Relaxed structures: I4/mmm La2O2Te(103) on F-43m InP(110)

2 cells of La2O2Te(103) on 3 of InP(110), with [010] along [1-10]; the film is strained by +1.2% and −1.8% in the plane and +0.6% along its normal. The learned potential PET-MAD placed the film on the substrate, for up to three pairs of terminations. DFT then relaxed up to 6 Å on each side of the interface, with the rest of the substrate held and the rest of the film rigid, and the same atoms of each slab alone.

The interface (33 In, 28 La, 28 O, 33 P and 14 Te atoms), relaxed in r2SCAN+rVV10:
136
Lattice="4.162 0 0 0 17.658 0 0 0 56" pbc="T T F"
P 2.079 4.235 6.72
P 2.079 10.121 6.72
P 2.079 16.007 6.72
In 4.16 5.468 7.381
In 4.16 11.354 7.381
In 4.16 17.24 7.381
In 2.084 2.93 8.94
In 2.084 8.816 8.94
In 2.084 14.702 8.94
P 0.002 1.466 9.04
P 0.002 7.352 9.04
P 0.002 13.238 9.04
P 2.082 4.383 11.074
In 0.002 5.865 11.134
P 2.082 10.269 11.074
In 0.002 11.752 11.134
P 2.082 16.155 11.074
In 0.002 17.637 11.134
P 0 1.472 13.18
In 2.081 2.943 13.18
P 0 7.357 13.18
In 2.081 8.829 13.18
P 0 13.243 13.18
In 2.081 14.715 13.18
In 0 0 15.261
P 2.081 4.415 15.261
In 0 5.886 15.261
P 2.081 10.3 15.261
In 0 11.772 15.261
P 2.081 16.186 15.261
P 0 1.472 17.342
In 2.081 2.943 17.342
P 0 7.357 17.342
In 2.081 8.829 17.342
P 0 13.243 17.342
In 2.081 14.715 17.342
In 0 0 19.423
P 2.081 4.415 19.423
In 0 5.886 19.423
P 2.081 10.3 19.423
In 0 11.772 19.423
P 2.081 16.186 19.423
P 0 1.472 21.505
In 2.081 2.943 21.505
P 0 7.357 21.505
In 2.081 8.829 21.505
P 0 13.243 21.505
In 2.081 14.715 21.505
In 4.121 11.725 23.52
P 2.089 16.227 23.534
In 0.009 0.024 23.601
P 2.083 4.431 23.599
In 0.012 5.906 23.615
P 2.055 10.237 23.629
P 4.013 13.348 25.486
In 1.896 14.811 25.629
P 4.129 1.464 25.697
In 2.081 2.919 25.66
P 0.131 7.321 25.801
In 2.21 8.809 25.781
In 0.185 11.494 27.079
In 0.312 5.554 27.644
P 1.598 16.095 27.741
In 3.675 17.527 27.673
P 2.374 4.115 27.88
P 2.265 10.324 27.878
O 0.489 5.88 29.833
O 2.907 14.216 30.024
Te 3.05 0.602 30.484
La 0.611 3.45 30.548
La 0.823 15.107 30.547
La 2.607 6.609 30.728
La 2.808 12.019 30.665
Te 0.576 9.28 30.89
O 2.681 4.339 31.366
O 0.751 12.911 31.391
O 0.652 2.859 32.837
O 2.779 11.687 32.995
La 0.655 0.575 33.579
La 2.748 9.419 33.632
Te 2.738 15.434 33.599
La 2.721 3.714 33.685
Te 0.641 6.515 33.659
La 0.699 12.541 33.739
O 2.74 1.445 34.371
O 0.672 10.292 34.467
O 0.663 0.056 35.927
O 2.744 8.885 35.927
La 2.743 6.635 36.612
La 0.662 15.464 36.612
La 2.745 0.911 36.731
Te 0.663 3.771 36.669
La 0.663 9.74 36.731
Te 2.745 12.6 36.669
O 0.662 7.485 37.42
O 2.743 16.314 37.42
O 2.744 6.112 38.935
O 0.663 14.941 38.935
La 2.743 3.861 39.62
La 0.662 12.69 39.62
Te 0.663 0.997 39.676
La 0.663 6.966 39.739
Te 2.745 9.826 39.676
La 2.745 15.795 39.739
O 0.662 4.711 40.427
O 2.743 13.54 40.427
O 2.744 3.338 41.943
O 0.663 12.167 41.943
La 2.743 1.087 42.627
La 0.662 9.916 42.627
La 0.663 4.192 42.746
Te 2.745 7.053 42.684
La 2.745 13.021 42.746
Te 0.663 15.882 42.684
O 0.662 1.937 43.435
O 2.743 10.766 43.435
O 2.743 0.58 44.929
O 0.662 9.409 44.929
La 0.66 7.164 45.569
La 2.741 15.993 45.569
Te 2.744 4.298 45.706
Te 0.663 13.127 45.706
La 0.661 1.466 45.764
La 2.742 10.295 45.764
O 2.742 7.998 46.385
O 0.661 16.827 46.385
O 0.66 6.687 47.918
O 2.742 15.516 47.918
La 0.652 4.477 48.649
La 2.74 7.58 48.65
La 2.733 13.306 48.649
La 0.659 16.409 48.65
Te 2.736 1.517 48.665
Te 0.655 10.346 48.665
O 2.742 5.331 49.332
O 0.661 14.16 49.332

The strained slab of I4/mmm La2O2Te(103) alone (28 La, 28 O and 14 Te atoms), relaxed in r2SCAN+rVV10:
70
Lattice="4.162 0 0 0 17.658 0 0 0 33.6" pbc="T T F"
O 0.658 5.609 7.111
O 2.739 14.438 7.111
Te 2.738 0.591 7.8
La 0.657 3.366 7.817
La 2.738 6.476 7.796
Te 0.657 9.42 7.8
La 2.738 12.195 7.817
La 0.657 15.305 7.796
O 2.739 4.261 8.537
O 0.658 13.09 8.537
O 0.658 2.933 10.085
O 2.739 11.762 10.085
La 0.657 0.633 10.707
La 2.738 9.462 10.707
Te 0.658 6.615 10.758
Te 2.739 15.445 10.758
La 2.739 3.77 10.896
La 0.658 12.599 10.896
O 2.739 1.513 11.548
O 0.658 10.342 11.548
O 0.658 0.135 13.049
O 2.739 8.964 13.049
La 2.738 6.714 13.734
La 0.657 15.543 13.734
Te 0.658 3.85 13.79
Te 2.739 12.679 13.79
La 2.739 0.99 13.853
La 0.658 9.819 13.853
O 0.657 7.564 14.541
O 2.738 16.393 14.541
O 2.739 6.191 16.057
O 0.658 15.02 16.057
La 2.738 3.94 16.741
La 0.657 12.769 16.741
Te 0.658 1.076 16.798
Te 2.739 9.905 16.798
La 0.658 7.045 16.86
La 2.739 15.874 16.86
O 0.657 4.79 17.549
O 2.738 13.619 17.549
O 2.739 3.417 19.064
O 0.658 12.246 19.064
La 2.738 1.166 19.749
La 0.657 9.995 19.749
Te 2.739 7.131 19.806
Te 0.658 15.96 19.806
La 0.658 4.271 19.868
La 2.739 13.1 19.868
O 0.657 2.016 20.557
O 2.738 10.845 20.557
O 2.738 0.659 22.051
O 0.657 9.488 22.051
La 0.655 7.243 22.69
La 2.736 16.072 22.69
Te 2.739 4.377 22.828
Te 0.658 13.206 22.828
La 0.656 1.545 22.886
La 2.737 10.374 22.886
O 2.736 8.077 23.507
O 0.655 16.906 23.507
O 0.655 6.766 25.039
O 2.736 15.595 25.039
Te 2.731 1.596 25.787
La 0.647 4.556 25.77
La 2.735 7.659 25.771
Te 0.65 10.425 25.787
La 2.728 13.385 25.77
La 0.654 16.488 25.771
O 2.737 5.41 26.454
O 0.656 14.239 26.454
